Relaxed structures: Fm-3m Cu(111) on P-3m1 Nd2O3(0001)

7 cells of Cu(111) on 3 of Nd2O3(0001), with [2-31] along [1-100]; the film is strained by −0.4% and −0.4% in the plane and +0.2% along its normal. The learned potential PET-MAD placed the film on the substrate, for up to three pairs of terminations. DFT then relaxed up to 6 Å on each side of the interface, with the rest of the substrate held and the rest of the film rigid, and the same atoms of each slab alone.

The interface (Cu42Nd24O36), relaxed in r2SCAN+rVV10:
102
Lattice="0 6.6531 0 -5.7618 -3.3266 0 0 0 50.4" pbc="T T F"
O -3.842 2.216 7.628
O -0.001 2.216 7.628
O -1.921 5.543 7.628
Nd -1.922 1.106 8.311
Nd -3.842 4.432 8.311
Nd -0.001 4.432 8.311
O -5.758 -3.32 9.88
O -3.838 0.006 9.88
O -1.917 3.333 9.88
Nd -1.923 -1.11 11.412
Nd -3.843 2.217 11.412
Nd -0.002 2.217 11.412
O -3.839 -2.217 12.107
O -5.76 1.11 12.107
O -1.919 1.11 12.107
O -1.921 -1.109 13.918
O -3.841 2.218 13.918
O 0 2.218 13.918
Nd -3.841 -2.218 14.56
Nd -1.921 1.109 14.56
Nd 0 4.435 14.56
O -3.841 0 16.038
O 0 0 16.038
O -1.921 3.327 16.038
Nd -1.921 -1.109 17.515
Nd -3.841 2.218 17.515
Nd 0 2.218 17.515
O -3.841 -2.218 18.157
O -1.921 1.109 18.157
O 0 4.435 18.157
O -1.921 -1.109 19.901
O -3.841 2.218 19.901
O 0 2.218 19.901
Nd -3.841 -2.218 20.544
Nd -1.921 1.109 20.544
Nd 0 4.435 20.544
O -3.841 0 22.021
O 0 0 22.021
O -1.921 3.327 22.021
Nd -1.921 -1.109 23.499
Nd -3.841 2.218 23.499
Nd 0 2.218 23.499
O -3.841 -2.218 24.141
O -1.921 1.109 24.141
O 0 4.435 24.141
O -1.921 -1.11 25.924
O -3.841 2.218 25.87
O 0 2.218 25.864
Nd -3.861 -2.227 26.527
Nd -5.744 1.097 26.527
Nd -1.919 1.131 26.528
O -5.731 -3.292 28.002
O -3.888 0.011 28.003
O -1.907 3.278 28.003
Nd -1.922 -1.109 29.355
Nd -0.002 2.217 29.543
Nd -3.841 2.215 29.559
O -1.927 1.053 30.096
O -3.793 4.454 30.093
O -0.045 4.468 30.094
Cu -2.193 0.376 32.124
Cu -3.088 4.561 32.12
Cu -0.499 5.018 32.121
Cu -5.515 -2.56 32.454
Cu -4.646 -0.176 32.456
Cu -3.847 2.21 32.539
Cu -1.385 2.711 32.457
Cu -1.917 5.532 34.154
Cu -4.376 -1.615 34.42
Cu -3.523 0.759 34.429
Cu -1.117 1.255 34.424
Cu -5.25 2.658 34.434
Cu -2.744 3.204 34.433
Cu -0.262 3.652 34.422
Cu -3.252 -0.657 36.432
Cu -0.824 -0.176 36.439
Cu -1.625 4.133 36.436
Cu -5.741 -1.118 36.455
Cu -4.907 1.249 36.462
Cu -2.449 1.747 36.464
Cu -4.108 3.629 36.464
Cu -5.469 -2.532 38.513
Cu -4.646 -0.156 38.513
Cu -2.177 0.32 38.513
Cu -3.823 2.221 38.513
Cu -1.354 2.696 38.513
Cu -3 4.597 38.513
Cu -0.531 5.072 38.513
Cu -4.363 -1.58 40.55
Cu -3.54 0.796 40.55
Cu -1.071 1.271 40.55
Cu -5.186 2.697 40.55
Cu -2.717 3.172 40.55
Cu -0.248 3.647 40.55
Cu -1.894 5.548 40.55
Cu -5.736 -1.105 42.583
Cu -3.266 -0.63 42.583
Cu -0.797 -0.155 42.583
Cu -4.912 1.271 42.583
Cu -2.443 1.746 42.583
Cu -4.089 3.647 42.583
Cu -1.62 4.122 42.583

The strained slab of Fm-3m Cu(111) alone (Cu42), relaxed in r2SCAN+rVV10:
42
Lattice="0 6.6531 0 -5.7618 -3.3266 0 0 0 24" pbc="T T F"
Cu -5.501 -2.554 6.876
Cu -4.678 -0.178 6.876
Cu -2.209 0.297 6.876
Cu -3.855 2.198 6.876
Cu -1.386 2.673 6.876
Cu -3.032 4.574 6.876
Cu -0.563 5.05 6.876
Cu -4.401 -1.605 8.914
Cu -3.578 0.771 8.914
Cu -1.108 1.246 8.914
Cu -5.224 2.672 8.914
Cu -2.754 3.147 8.914
Cu -0.285 3.622 8.914
Cu -1.931 5.523 8.914
Cu -3.296 -0.654 10.962
Cu -0.826 -0.179 10.962
Cu -4.942 1.247 10.962
Cu -2.473 1.722 10.962
Cu -0.003 2.197 10.962
Cu -4.119 3.623 10.962
Cu -1.649 4.098 10.962
Cu -5.493 -2.548 13.017
Cu -4.67 -0.172 13.017
Cu -2.201 0.303 13.017
Cu -3.847 2.204 13.017
Cu -1.378 2.679 13.017
Cu -3.024 4.58 13.017
Cu -0.554 5.056 13.017
Cu -4.387 -1.596 15.055
Cu -3.564 0.78 15.055
Cu -1.095 1.255 15.055
Cu -5.21 2.681 15.055
Cu -2.741 3.156 15.055
Cu -0.271 3.631 15.055
Cu -1.918 5.532 15.055
Cu -5.759 -1.121 17.088
Cu -3.29 -0.646 17.088
Cu -0.821 -0.171 17.088
Cu -4.936 1.255 17.088
Cu -2.467 1.73 17.088
Cu -4.113 3.631 17.088
Cu -1.644 4.106 17.088
